Relaxed structures from a DFT study of Sc(MeCp)3 adsorbed on α-cristobalite SiO2(101) with 4.9 single silanols per nm²

They can include metastable forms and reference structures, such as a clean host or a free molecule. Learned potentials proposed many of the starting structures, and made any amorphous part.

A slab (C18H37O64ScSi32), relaxed in r2SCAN+rVV10 with the first 40 atoms held:
152
Lattice="12.8567 0 0 -2.0524 12.6918 0 0 0 32" pbc="T T F"
H 7.08 2.814 5
H 3.353 5.987 5
H -0.375 9.16 5
H 8.755 12.333 5
H 1.73 0.184 5.474
H 10.859 3.357 5.474
H 7.132 6.53 5.474
H 3.405 9.703 5.474
O 5.86 1.102 6.332
O 2.133 4.275 6.332
O 11.262 7.448 6.332
O 7.535 10.621 6.332
Si 6.589 2.542 6.355
Si 2.862 5.715 6.355
Si -0.866 8.888 6.355
Si 8.264 12.061 6.355
Si 2.254 0.294 6.843
O 9.267 0.518 6.773
Si 11.383 3.467 6.843
O 5.539 3.691 6.773
Si 7.656 6.64 6.843
O 1.812 6.864 6.773
Si 3.929 9.813 6.843
O 10.941 10.037 6.773
O 0 2.816 6.898
O 9.129 5.989 6.898
O 5.402 9.162 6.898
O 1.675 12.335 6.898
Si 5.232 0.017 7.345
O 2.383 1.84 7.29
Si 1.505 3.19 7.345
O 11.512 5.013 7.29
Si 10.634 6.363 7.345
O 7.785 8.186 7.29
Si 6.907 9.536 7.345
O 4.058 11.358 7.29
O 7.806 2.577 7.414
O 4.078 5.75 7.414
O 0.351 8.923 7.414
O 9.48 12.096 7.414
Si 9.109 1.725 7.838
Si 10.774 11.237 7.85
O 10.409 2.679 7.865
Si 5.372 4.889 7.852
O 6.681 5.84 7.866
Si 1.653 8.068 7.858
O 2.956 9.021 7.862
O -0.774 12.185 7.866
O 5.298 0.63 8.836
O 1.533 3.827 8.826
O 10.675 6.958 8.844
O 6.905 10.17 8.834
O 8.931 1.143 9.329
O 5.134 4.301 9.338
O 10.516 10.664 9.336
O 1.482 7.534 9.374
O 0.179 2.097 10.25
O 1.811 11.595 10.196
Si 4.641 0.318 10.272
Si 0.92 3.538 10.288
O 9.236 5.307 10.315
Si 10.058 6.7 10.31
O 5.608 8.399 10.265
Si 6.323 9.849 10.302
O 3.607 1.503 10.624
O 9.047 7.91 10.646
O -0.118 4.711 10.672
O 5.26 10.991 10.747
Si 9.466 1.337 10.837
Si 11.087 10.81 10.843
Si 5.675 4.427 10.857
Si 1.981 7.697 10.91
O -0.302 10.147 10.904
O 10.929 0.703 11.042
O 7.152 3.778 10.955
O 3.462 7.09 11.099
O 9.555 2.883 11.29
O 5.801 5.974 11.302
Si 1.189 10.602 11.32
O -1.613 12.362 11.268
O 5.8 0.302 11.411
Si 12.47 1.055 11.359
O 2.11 3.541 11.381
Si 8.652 4.225 11.362
O 11.222 6.691 11.426
Si 5.016 7.383 11.392
O 2.066 9.246 11.387
O 7.519 9.911 11.383
O 8.424 0.54 11.771
Si 3.391 2.635 11.763
O 4.685 3.603 11.839
Si -0.294 5.858 11.812
O 0.954 6.879 11.841
Si 8.819 9.039 11.78
Si 5.123 12.228 11.774
O 10.1 10.024 11.854
O 1.208 11.456 12.7
O -0.273 1.722 12.839
O 8.735 4.902 12.838
O 5.206 8.058 12.859
H 6.654 1.987 13.032
H 3.188 0.936 13.187
H 0.614 1.81 13.212
O 3.065 1.897 13.176
H 6.109 8.081 13.203
O 8.453 8.345 13.205
O -0.405 5.205 13.285
O 5.11 11.726 13.337
H 12.038 4.34 13.356
H 8.878 7.507 13.415
H 7.817 11.43 13.421
H 8.444 4.345 13.574
H 4.635 10.913 13.563
H 1.449 11.063 13.559
H 9.142 2.026 14.104
C 6.904 2.1 14.075
H 3.037 9.867 14.175
H 2.85 12.598 14.331
H 8.824 12.565 14.322
C 8.32 11.598 14.374
H 9.091 10.829 14.474
C 8.207 2.15 14.635
H 4.899 2.261 15.015
C 5.975 2.252 15.123
H 6.091 9.757 15.106
C 2.86 10.478 15.058
C 2.896 11.9 15.159
Sc 7.219 0.054 15.489
C 7.368 11.543 15.524
C 6.348 10.58 15.758
C 8.06 2.356 16.029
C 6.684 2.409 16.34
C 2.595 9.964 16.337
C 2.667 12.231 16.523
H 2.544 8.914 16.593
C 7.362 12.419 16.628
H 8.861 2.464 16.744
H 10.088 0.562 16.75
H 4.536 0.53 16.913
C 5.723 10.873 16.986
C 2.483 11.032 17.241
H 4.888 10.337 17.405
C 6.336 12.029 17.52
H 5.005 2.637 17.655
C 6.094 2.672 17.689
H 6.38 3.665 18.044
H 6.43 1.951 18.438
H 6.079 12.512 18.453
C 2.271 10.923 18.715
H 1.674 10.044 18.967
H 1.758 11.802 19.11
H 3.219 10.833 19.259

A slab (C18H37O64ScSi32), relaxed in r2SCAN+rVV10 with the first 40 atoms held:
152
Lattice="12.8567 0 0 -2.0524 12.6918 0 0 0 32" pbc="T T F"
H 7.08 2.814 5
H 3.353 5.987 5
H -0.375 9.16 5
H 8.755 12.333 5
H 1.73 0.184 5.474
H 10.859 3.357 5.474
H 7.132 6.53 5.474
H 3.405 9.703 5.474
O 5.86 1.102 6.332
O 2.133 4.275 6.332
O 11.262 7.448 6.332
O 7.535 10.621 6.332
Si 6.589 2.542 6.355
Si 2.862 5.715 6.355
Si -0.866 8.888 6.355
Si 8.264 12.061 6.355
Si 2.254 0.294 6.843
O 9.267 0.518 6.773
Si 11.383 3.467 6.843
O 5.539 3.691 6.773
Si 7.656 6.64 6.843
O 1.812 6.864 6.773
Si 3.929 9.813 6.843
O 10.941 10.037 6.773
O 0 2.816 6.898
O 9.129 5.989 6.898
O 5.402 9.162 6.898
O 1.675 12.335 6.898
Si 5.232 0.017 7.345
O 2.383 1.84 7.29
Si 1.505 3.19 7.345
O 11.512 5.013 7.29
Si 10.634 6.363 7.345
O 7.785 8.186 7.29
Si 6.907 9.536 7.345
O 4.058 11.358 7.29
O 7.806 2.577 7.414
O 4.078 5.75 7.414
O 0.351 8.923 7.414
O 9.48 12.096 7.414
Si 1.648 8.068 7.847
Si 10.776 11.238 7.847
Si 9.107 1.722 7.855
O 10.409 2.675 7.863
Si 5.374 4.891 7.85
O 6.678 5.847 7.866
O 2.958 9.014 7.866
O -0.773 12.186 7.865
O 5.288 0.647 8.825
O 1.528 3.834 8.825
O 10.716 6.981 8.827
O 6.91 10.111 8.863
O 5.146 4.324 9.344
O 1.424 7.515 9.346
O 10.531 10.658 9.331
O 8.935 1.167 9.361
O 9.233 5.319 10.227
O 1.85 11.607 10.218
Si 4.654 0.348 10.274
O 0.184 2.108 10.257
Si 0.923 3.547 10.291
Si 10.062 6.707 10.268
O 5.551 8.468 10.432
Si 6.343 9.885 10.355
O 3.585 1.506 10.616
O 9.056 7.929 10.576
O -0.119 4.716 10.682
Si -1.746 10.825 10.832
O 5.348 11.086 10.755
Si 9.458 1.37 10.885
Si 5.681 4.435 10.865
Si 1.938 7.675 10.867
O -0.275 10.167 10.901
O 7.172 3.845 10.975
O 3.401 7 11.004
O 10.928 0.737 11.075
O -1.608 12.375 11.248
O 9.559 2.927 11.306
O 2.084 9.219 11.334
Si 1.225 10.595 11.316
O 5.822 0.383 11.386
Si 12.477 1.07 11.373
O 2.123 3.572 11.375
Si 8.683 4.282 11.35
O 5.751 5.986 11.354
O 11.194 6.676 11.416
Si 4.912 7.357 11.409
O 7.536 9.861 11.453
O 8.432 0.584 11.85
Si 3.387 2.638 11.757
O 4.703 3.578 11.819
Si -0.321 5.861 11.815
O 0.924 6.893 11.84
Si 8.883 9.004 11.765
O 10.124 10.035 11.84
Si 5.106 12.284 11.833
O 1.273 11.384 12.737
O 8.814 4.925 12.831
O -0.223 1.714 12.854
H 8.776 5.883 12.957
O 4.91 7.944 12.958
O 8.74 8.109 13.111
H 5.46 8.721 13.145
H 0.675 1.811 13.197
O 3.016 1.927 13.169
H 3.344 5.328 13.193
H 3.323 1.02 13.288
O -0.4 5.251 13.308
O 4.795 11.718 13.309
H 11.873 4.502 13.459
H 1.49 10.881 13.535
H 3.266 9.978 13.598
H 6.995 9.91 13.788
H 8.462 8.524 13.944
H 5.462 11.297 13.868
H 5.939 5.213 13.954
H 1.384 8.049 13.95
C 3.722 5.356 14.204
C 2.933 9.561 14.534
C 5.082 5.309 14.606
C 1.973 8.532 14.717
H 7.494 12.328 14.739
C 6.781 9.679 14.827
H 6.716 7.438 14.903
Sc 4.174 7.571 15.166
H 1.853 5.506 15.375
C 2.931 5.458 15.361
C 6.499 8.387 15.387
C 7.084 12.088 15.723
C 3.497 9.863 15.791
C 6.823 10.62 15.867
H 6.177 12.688 15.852
C 5.136 5.381 16.014
H 4.29 10.571 15.982
C 1.941 8.229 16.097
C 3.799 5.508 16.478
H 7.206 5.787 16.484
H 7.802 12.433 16.469
H 1.306 7.494 16.568
C 6.379 8.573 16.79
C 2.884 9.038 16.767
H 6.661 4.16 16.858
C 6.358 5.21 16.856
C 6.559 9.932 17.068
H 3.502 5.574 17.516
H 6.253 7.79 17.525
H 6.176 5.5 17.891
H 6.514 10.388 18.049
C 3.124 9.073 18.241
H 4.133 9.416 18.467
H 2.983 8.09 18.695
H 2.422 9.757 18.726

A slab (C18H37O64ScSi32), relaxed in r2SCAN+rVV10 with the first 40 atoms held:
152
Lattice="12.8567 0 0 -2.0524 12.6918 0 0 0 32" pbc="T T F"
H 7.08 2.814 5
H 3.353 5.987 5
H -0.375 9.16 5
H 8.755 12.333 5
H 1.73 0.184 5.474
H 10.859 3.357 5.474
H 7.132 6.53 5.474
H 3.405 9.703 5.474
O 5.86 1.102 6.332
O 2.133 4.275 6.332
O 11.262 7.448 6.332
O 7.535 10.621 6.332
Si 6.589 2.542 6.355
Si 2.862 5.715 6.355
Si -0.866 8.888 6.355
Si 8.264 12.061 6.355
Si 2.254 0.294 6.843
O 9.267 0.518 6.773
Si 11.383 3.467 6.843
O 5.539 3.691 6.773
Si 7.656 6.64 6.843
O 1.812 6.864 6.773
Si 3.929 9.813 6.843
O 10.941 10.037 6.773
O 0 2.816 6.898
O 9.129 5.989 6.898
O 5.402 9.162 6.898
O 1.675 12.335 6.898
Si 5.232 0.017 7.345
O 2.383 1.84 7.29
Si 1.505 3.19 7.345
O 11.512 5.013 7.29
Si 10.634 6.363 7.345
O 7.785 8.186 7.29
Si 6.907 9.536 7.345
O 4.058 11.358 7.29
O 7.806 2.577 7.414
O 4.078 5.75 7.414
O 0.351 8.923 7.414
O 9.48 12.096 7.414
Si 9.105 1.718 7.849
O 10.407 2.673 7.866
Si 5.38 4.893 7.855
O 6.681 5.85 7.862
Si 1.65 8.063 7.854
O 2.952 9.019 7.864
Si 10.778 11.238 7.853
O -0.774 12.19 7.865
O 5.229 0.638 8.838
O 1.526 3.839 8.817
O 10.663 7.014 8.819
O 6.944 10.18 8.82
O 8.897 1.137 9.342
O 1.456 7.482 9.35
O 5.22 4.333 9.364
O 10.562 10.673 9.351
O 0.113 2.145 10.233
O 9.228 5.326 10.216
O 5.456 8.52 10.207
Si 6.256 9.928 10.249
Si 4.583 0.423 10.303
Si 0.871 3.577 10.263
Si 9.996 6.753 10.257
O 1.736 11.704 10.32
O 3.595 1.652 10.649
O -0.172 4.766 10.599
O 8.958 7.94 10.6
O 5.245 11.142 10.574
Si 9.396 1.337 10.869
Si 5.69 4.559 10.9
Si 1.925 7.691 10.887
Si 11.043 10.857 10.887
O 10.869 0.716 11.075
O 3.404 7.093 11.13
O -0.347 10.224 11.09
O 9.519 2.901 11.246
O 7.161 3.955 11.178
O 5.799 6.128 11.271
O 2.032 9.256 11.262
O -1.697 12.412 11.305
O 5.766 0.423 11.41
Si 12.409 1.122 11.362
O 2.041 3.632 11.372
Si 8.722 4.296 11.367
O 11.154 6.773 11.385
Si 4.944 7.494 11.36
O 7.405 9.927 11.389
Si 1.182 10.625 11.403
Si -0.39 5.893 11.743
Si 8.727 9.064 11.744
Si 5.033 12.243 11.744
O 8.352 0.559 11.831
Si 3.366 2.796 11.782
O 0.885 6.884 11.833
O 9.995 10.06 11.832
O 4.644 3.783 11.852
O -0.176 1.901 12.758
O 9.014 4.978 12.823
O 5.16 8.22 12.809
O 1.28 11.227 12.903
H 9.945 4.946 13.102
O -0.764 5.171 13.157
H 6.057 8.165 13.166
O 8.381 8.342 13.164
H 4.912 10.526 13.168
H 2.145 11.505 13.224
O 4.77 11.482 13.159
H 8.376 11.887 13.167
O 3.157 2.16 13.256
H -0.421 4.282 13.315
H 8.753 7.465 13.311
H 2.273 1.817 13.426
H 12.355 1.525 13.607
H 6.736 2.287 13.637
H 8.999 1.878 14.119
C 8.237 11.928 14.251
H 7.185 11.698 14.434
H 5.209 2.005 14.46
H 6.52 0.845 14.636
C 6.292 1.913 14.562
C 9.881 1.755 14.734
H 8.85 11.135 14.686
C 10.663 0.575 14.797
H 8.089 4.21 14.808
C 11.877 0.896 15.441
C 10.622 2.806 15.373
H 10.382 3.861 15.36
H 12.644 0.181 15.712
C 6.785 2.685 15.742
C 7.658 3.794 15.707
C 11.838 2.253 15.816
H -0.246 2.787 16.354
Sc 8.854 1.98 16.949
C 7.873 4.245 17.031
H 8.152 11.832 16.997
C 6.464 2.448 17.103
H 8.492 5.08 17.328
H 5.809 1.67 17.467
C 7.74 12.52 17.716
H 5.596 11.913 17.823
C 7.122 3.422 17.895
C 6.395 12.561 18.156
H 11.546 1.073 18.276
C 10.499 0.844 18.395
H 7.058 3.519 18.967
C 8.341 0.889 19.127
C 9.6 1.512 19.269
H 7.438 1.176 19.645
H 10.674 3.315 19.752
C 9.947 2.633 20.198
H 9.066 3.212 20.475
H 10.393 2.252 21.121

A slab (C18H37O64ScSi32), relaxed in r2SCAN+rVV10 with the first 40 atoms held:
152
Lattice="12.8567 0 0 -2.0524 12.6918 0 0 0 32" pbc="T T F"
H 7.08 2.814 5
H 3.353 5.987 5
H -0.375 9.16 5
H 8.755 12.333 5
H 1.73 0.184 5.474
H 10.859 3.357 5.474
H 7.132 6.53 5.474
H 3.405 9.703 5.474
O 5.86 1.102 6.332
O 2.133 4.275 6.332
O 11.262 7.448 6.332
O 7.535 10.621 6.332
Si 6.589 2.542 6.355
Si 2.862 5.715 6.355
Si -0.866 8.888 6.355
Si 8.264 12.061 6.355
Si 2.254 0.294 6.843
O 9.267 0.518 6.773
Si 11.383 3.467 6.843
O 5.539 3.691 6.773
Si 7.656 6.64 6.843
O 1.812 6.864 6.773
Si 3.929 9.813 6.843
O 10.941 10.037 6.773
O 0 2.816 6.898
O 9.129 5.989 6.898
O 5.402 9.162 6.898
O 1.675 12.335 6.898
Si 5.232 0.017 7.345
O 2.383 1.84 7.29
Si 1.505 3.19 7.345
O 11.512 5.013 7.29
Si 10.634 6.363 7.345
O 7.785 8.186 7.29
Si 6.907 9.536 7.345
O 4.058 11.358 7.29
O 7.806 2.577 7.414
O 4.078 5.75 7.414
O 0.351 8.923 7.414
O 9.48 12.096 7.414
Si 9.11 1.721 7.845
Si 5.376 4.888 7.846
Si 10.777 11.237 7.849
O 10.408 2.679 7.864
O 6.677 5.846 7.864
Si 1.653 8.064 7.855
O 2.952 9.024 7.863
O -0.774 12.189 7.864
O 5.235 0.658 8.834
O 1.534 3.854 8.81
O 10.65 7.012 8.822
O 6.911 10.166 8.831
O 8.954 1.135 9.343
O 5.18 4.25 9.316
O 10.55 10.665 9.34
O 1.499 7.487 9.358
O 0.142 2.166 10.24
Si 4.61 0.421 10.304
Si 0.889 3.602 10.261
O 9.209 5.385 10.276
Si 10.005 6.794 10.284
O 5.504 8.541 10.348
Si 6.309 9.94 10.307
O 1.782 11.695 10.287
O -0.146 4.789 10.608
O 9.004 8.01 10.631
O 3.607 1.615 10.716
O 5.293 11.156 10.658
Si 9.488 1.392 10.849
Si 5.714 4.483 10.824
Si -1.751 10.857 10.848
Si 1.979 7.679 10.895
O 7.178 3.84 11.039
O -0.289 10.19 10.973
O 10.941 0.752 11.115
O 5.858 6.058 11.109
O 9.604 2.958 11.196
O 3.452 7.069 11.157
O -1.586 12.421 11.219
O 2.087 9.247 11.285
O 5.815 0.436 11.396
Si 12.496 1.107 11.366
O 2.067 3.65 11.361
Si 8.698 4.289 11.356
O 11.188 6.796 11.385
Si 5.017 7.4 11.394
O 7.498 9.998 11.392
Si 1.22 10.612 11.355
Si 5.125 12.339 11.737
O 8.428 0.646 11.826
Si 3.372 2.805 11.798
O 4.675 3.764 11.835
Si -0.364 5.919 11.754
O 0.924 6.897 11.837
Si 8.81 9.133 11.791
O 10.092 10.112 11.859
O -0.147 1.765 12.838
O 1.365 11.319 12.804
O 8.787 4.877 12.862
O 5.413 7.866 12.896
H 0.749 1.726 13.202
H 9.657 5.137 13.191
O -0.712 5.219 13.178
O 4.991 11.688 13.25
O 2.962 2.251 13.264
H 6.635 2.315 13.25
O 8.611 8.47 13.253
H 3.47 9.473 13.314
H -0.328 4.356 13.363
H 7.779 8 13.384
H 4.237 11.069 13.35
H 4.74 8.063 13.565
H 1.572 10.781 13.587
H 4.808 0.334 13.809
H 3.594 1.796 13.836
H 9.75 0.33 13.954
C 6.658 2.613 14.299
H 6.1 3.551 14.372
C 3.343 9.476 14.392
H 7.634 10.402 14.517
H 7.693 2.838 14.561
H 1.199 8.936 14.555
C 5.132 0.559 14.816
C 7.492 12.586 14.92
C 2.142 9.173 15.034
C 6.068 1.566 15.187
H 5.417 9.517 15.214
C 7.453 11.207 15.215
C 4.357 9.67 15.4
Sc 5.138 12.062 15.477
H 2.114 11.616 15.984
C 2.757 12.483 15.955
C 9.245 0.601 16.105
H 9.213 1.676 16.209
C 2.384 9.152 16.426
C 6.297 1.414 16.573
C 7.131 11.068 16.584
C 3.729 9.421 16.663
C 5.541 0.316 17.045
H 7.033 10.136 17.12
C 6.97 12.357 17.148
H 6.95 2.037 17.164
H 1.647 8.946 17.191
H 5.241 8.72 18.032
C 4.383 9.398 18.008
H 3.465 12.64 18.06
H 4.747 10.381 18.321
C 6.753 12.672 18.593
H 8.199 0.876 18.732
H 3.674 9.06 18.765
H 9.763 0.157 19.09
H 6.265 11.849 19.116

The free adsorbate (C18H21Sc), relaxed in r2SCAN+rVV10:
40
C18H21Sc
Sc 0.245 0.232 -0.254
C -0.856 2.393 -0.961
C -0.261 2.636 0.297
C -0.966 3.027 1.556
C 1.137 2.492 0.133
C 1.4 2.167 -1.22
C 0.162 2.102 -1.895
H -1.917 2.401 -1.162
H -0.962 4.113 1.679
H -2.008 2.705 1.55
H -0.485 2.602 2.44
H 1.875 2.621 0.911
H 2.372 2.004 -1.659
H 0.018 1.864 -2.939
C 2.636 -0.226 0.358
C 2.301 -1.129 -0.674
C 2.925 -1.205 -2.031
C 1.303 -2 -0.162
C 1.019 -1.624 1.168
C 1.833 -0.509 1.485
H 3.353 0.577 0.275
H 3.403 -0.264 -2.305
H 3.694 -1.982 -2.061
H 2.192 -1.451 -2.802
H 0.843 -2.813 -0.7
H 0.309 -2.102 1.823
H 1.855 0.016 2.429
C -2.119 -0.252 0.095
C -2.147 -1.474 0.816
C -2.446 -1.617 2.272
C -1.892 -2.518 -0.084
C -1.686 -1.966 -1.356
C -1.837 -0.564 -1.277
H -2.511 0.686 0.467
H -2.035 -2.543 2.678
H -3.525 -1.64 2.451
H -2.045 -0.783 2.852
H -1.783 -3.561 0.183
H -1.443 -2.516 -2.255
H -1.949 0.101 -2.12
